Relaxed structures: RbCl2

In RbCl2, a fraction x of the Cl atoms was replaced by I. Every composition used one cell of 12 atoms with 8 of these sites, and the atoms and the lattice relaxed.

RbCl2 (I4/mmm), relaxed in r2SCAN+rVV10 (our DFT code):
{"group": "I4/mmm", "cell": {"a": 4.432, "c": 20.257}, "sites": [["Cl", "4e", 0, 0, 0.3118], ["Cl", "4e", 0, 0, 0.4462], ["Rb", "4e", 0, 0, 0.15]]}

RbCl2 (I4/mmm), relaxed in LDA (CP2K):
{"group": "I4/mmm", "cell": {"a": 4.318, "c": 19.653}, "sites": [["Cl", "4e", 0, 0, 0.3099], ["Cl", "4e", 0, 0, 0.444], ["Rb", "4e", 0, 0, 0.1467]]}

Rb4ICl7 (Amm2), relaxed in PBEsol (our DFT code):
{"group": "Amm2", "cell": {"a": 6.237, "b": 6.312, "c": 22.356}, "sites": [["Cl", "2a", 0, 0, 0.4335], ["Cl", "2a", 0, 0, 0.5343], ["Cl", "2a", 0, 0, 0.6499], ["Cl", "2b", 0.5, 0, 0.058], ["Cl", "2b", 0.5, 0, 0.1707], ["Cl", "2b", 0.5, 0, 0.8332], ["Cl", "2b", 0.5, 0, 0.9602], ["I", "2a", 0, 0, 0.296], ["Rb", "2a", 0, 0, 0.1223], ["Rb", "2a", 0, 0, 0.8745], ["Rb", "2b", 0.5, 0, 0.3756], ["Rb", "2b", 0.5, 0, 0.6921]]}

Rb4ICl7 (Amm2), relaxed in r2SCAN (our DFT code):
{"group": "Amm2", "cell": {"a": 6.278, "b": 6.357, "c": 22.825}, "sites": [["Cl", "2a", 0, 0, 0.4351], ["Cl", "2a", 0, 0, 0.5337], ["Cl", "2a", 0, 0, 0.648], ["Cl", "2b", 0.5, 0, 0.0577], ["Cl", "2b", 0.5, 0, 0.1693], ["Cl", "2b", 0.5, 0, 0.8334], ["Cl", "2b", 0.5, 0, 0.962], ["I", "2a", 0, 0, 0.2946], ["Rb", "2a", 0, 0, 0.1223], ["Rb", "2a", 0, 0, 0.8746], ["Rb", "2b", 0.5, 0, 0.375], ["Rb", "2b", 0.5, 0, 0.6941]]}

Rb4ICl7 (Amm2), relaxed in r2SCAN+rVV10 (our DFT code):
{"group": "Amm2", "cell": {"a": 6.194, "b": 6.262, "c": 22.45}, "sites": [["Cl", "2a", 0, 0, 0.4337], ["Cl", "2a", 0, 0, 0.5346], ["Cl", "2a", 0, 0, 0.6507], ["Cl", "2b", 0.5, 0, 0.0589], ["Cl", "2b", 0.5, 0, 0.1718], ["Cl", "2b", 0.5, 0, 0.8324], ["Cl", "2b", 0.5, 0, 0.9614], ["I", "2a", 0, 0, 0.2926], ["Rb", "2a", 0, 0, 0.1205], ["Rb", "2a", 0, 0, 0.8751], ["Rb", "2b", 0.5, 0, 0.3755], ["Rb", "2b", 0.5, 0, 0.6929]]}

Rb4ICl7 (Amm2), relaxed in LDA (CP2K):
{"group": "Amm2", "cell": {"a": 6.078, "b": 6.131, "c": 21.757}, "sites": [["Cl", "2a", 0, 0, 0.4323], ["Cl", "2a", 0, 0, 0.5369], ["Cl", "2a", 0, 0, 0.6544], ["Cl", "2b", 0.5, 0, 0.0592], ["Cl", "2b", 0.5, 0, 0.1744], ["Cl", "2b", 0.5, 0, 0.8316], ["Cl", "2b", 0.5, 0, 0.9583], ["I", "2a", 0, 0, 0.2918], ["Rb", "2a", 0, 0, 0.1182], ["Rb", "2a", 0, 0, 0.8757], ["Rb", "2b", 0.5, 0, 0.3768], ["Rb", "2b", 0.5, 0, 0.6905]]}

RbICl (Cmcm), unstable to distortion according to a learned potential, relaxed in HSE06 (our DFT code):
{"group": "Cmcm", "cell": {"a": 7.055, "b": 23.682, "c": 6.935}, "sites": [["Cl", "4c", 0, 0.2143, 0.25], ["Cl", "4c", 0, 0.4327, 0.25], ["I", "4c", 0, 0.0606, 0.25], ["I", "4c", 0, 0.3162, 0.25], ["Rb", "4c", 0, 0.0961, 0.75], ["Rb", "4c", 0, 0.4231, 0.75]]}

RbICl (Cmcm), unstable to distortion according to a learned potential, relaxed in PBEsol (our DFT code):
{"group": "Cmcm", "cell": {"a": 6.841, "b": 22.516, "c": 6.619}, "sites": [["Cl", "4c", 0, 0.197, 0.25], ["Cl", "4c", 0, 0.4295, 0.25], ["I", "4c", 0, 0.0536, 0.25], ["I", "4c", 0, 0.3073, 0.25], ["Rb", "4c", 0, 0.1097, 0.75], ["Rb", "4c", 0, 0.4164, 0.75]]}

RbICl (Cmcm), unstable to distortion according to a learned potential, relaxed in r2SCAN (our DFT code):
{"group": "Cmcm", "cell": {"a": 6.94, "b": 23.037, "c": 6.755}, "sites": [["Cl", "4c", 0, 0.2042, 0.25], ["Cl", "4c", 0, 0.4315, 0.25], ["I", "4c", 0, 0.0556, 0.25], ["I", "4c", 0, 0.3114, 0.25], ["Rb", "4c", 0, 0.1055, 0.75], ["Rb", "4c", 0, 0.4178, 0.75]]}

RbICl (Cmcm), unstable to distortion according to a learned potential, relaxed in r2SCAN+rVV10 (our DFT code):
{"group": "Cmcm", "cell": {"a": 6.735, "b": 22.614, "c": 6.581}, "sites": [["Cl", "4c", 0, 0.1972, 0.25], ["Cl", "4c", 0, 0.4297, 0.25], ["I", "4c", 0, 0.0517, 0.25], ["I", "4c", 0, 0.3075, 0.25], ["Rb", "4c", 0, 0.1104, 0.75], ["Rb", "4c", 0, 0.4107, 0.75]]}

Rb4I7Cl (Amm2), unstable to distortion according to a learned potential, relaxed in PBEsol (our DFT code):
{"group": "Amm2", "cell": {"a": 6.891, "b": 6.882, "c": 23.645}, "sites": [["Cl", "2a", 0, 0, 0.5498], ["I", "2a", 0, 0, 0.3143], ["I", "2a", 0, 0, 0.4426], ["I", "2a", 0, 0, 0.6914], ["I", "2b", 0.5, 0, 0.0629], ["I", "2b", 0.5, 0, 0.1989], ["I", "2b", 0.5, 0, 0.8062], ["I", "2b", 0.5, 0, 0.9414], ["Rb", "2a", 0, 0, 0.1412], ["Rb", "2a", 0, 0, 0.8476], ["Rb", "2b", 0.5, 0, 0.3581], ["Rb", "2b", 0.5, 0, 0.6455]]}

Rb4I7Cl (Amm2), unstable to distortion according to a learned potential, relaxed in r2SCAN (our DFT code):
{"group": "Amm2", "cell": {"a": 7.031, "b": 7.012, "c": 24.222}, "sites": [["Cl", "2a", 0, 0, 0.545], ["I", "2a", 0, 0, 0.3148], ["I", "2a", 0, 0, 0.4405], ["I", "2a", 0, 0, 0.6912], ["I", "2b", 0.5, 0, 0.0629], ["I", "2b", 0.5, 0, 0.1983], ["I", "2b", 0.5, 0, 0.8091], ["I", "2b", 0.5, 0, 0.9441], ["Rb", "2a", 0, 0, 0.1427], ["Rb", "2a", 0, 0, 0.8452], ["Rb", "2b", 0.5, 0, 0.3567], ["Rb", "2b", 0.5, 0, 0.6494]]}

Rb4I7Cl (Amm2), unstable to distortion according to a learned potential, relaxed in r2SCAN+rVV10 (our DFT code):
{"group": "Amm2", "cell": {"a": 6.824, "b": 6.814, "c": 23.76}, "sites": [["Cl", "2a", 0, 0, 0.4505], ["I", "2a", 0, 0, 0.3054], ["I", "2a", 0, 0, 0.5583], ["I", "2a", 0, 0, 0.6863], ["I", "2b", 0.5, 0, 0.0596], ["I", "2b", 0.5, 0, 0.1948], ["I", "2b", 0.5, 0, 0.8004], ["I", "2b", 0.5, 0, 0.9379], ["Rb", "2a", 0, 0, 0.1476], ["Rb", "2a", 0, 0, 0.861], ["Rb", "2b", 0.5, 0, 0.3577], ["Rb", "2b", 0.5, 0, 0.6407]]}

Rb4I7Cl (Amm2), unstable to distortion according to a learned potential, relaxed in LDA (CP2K):
{"group": "Amm2", "cell": {"a": 6.602, "b": 6.612, "c": 23.252}, "sites": [["Cl", "2a", 0, 0, 0.5593], ["I", "2a", 0, 0, 0.3125], ["I", "2a", 0, 0, 0.4464], ["I", "2a", 0, 0, 0.6944], ["I", "2b", 0.5, 0, 0.0618], ["I", "2b", 0.5, 0, 0.1998], ["I", "2b", 0.5, 0, 0.8003], ["I", "2b", 0.5, 0, 0.9363], ["Rb", "2a", 0, 0, 0.1353], ["Rb", "2a", 0, 0, 0.8565], ["Rb", "2b", 0.5, 0, 0.3616], ["Rb", "2b", 0.5, 0, 0.6358]]}

RbI2 (I4/mmm), relaxed in HSE06 (our DFT code):
{"group": "I4/mmm", "cell": {"a": 5.116, "c": 25.071}, "sites": [["I", "4e", 0, 0, 0.3115], ["I", "4e", 0, 0, 0.4445], ["Rb", "4e", 0, 0, 0.1594]]}

RbI2 (I4/mmm), relaxed in PBEsol (our DFT code):
{"group": "I4/mmm", "cell": {"a": 4.875, "c": 24.056}, "sites": [["I", "4e", 0, 0, 0.3061], ["I", "4e", 0, 0, 0.4403], ["Rb", "4e", 0, 0, 0.1471]]}

RbI2 (I4/mmm), relaxed in r2SCAN (our DFT code):
{"group": "I4/mmm", "cell": {"a": 4.97, "c": 24.577}, "sites": [["I", "4e", 0, 0, 0.3074], ["I", "4e", 0, 0, 0.4416], ["Rb", "4e", 0, 0, 0.1492]]}

RbI2 (I4/mmm), relaxed in r2SCAN+rVV10 (our DFT code):
{"group": "I4/mmm", "cell": {"a": 4.835, "c": 24.19}, "sites": [["I", "4e", 0, 0, 0.3051], ["I", "4e", 0, 0, 0.4403], ["Rb", "4e", 0, 0, 0.145]]}

RbI2 (I4/mmm), relaxed in LDA (CP2K):
{"group": "I4/mmm", "cell": {"a": 4.696, "c": 23.804}, "sites": [["I", "4e", 0, 0, 0.3033], ["I", "4e", 0, 0, 0.4386], ["Rb", "4e", 0, 0, 0.1422]]}
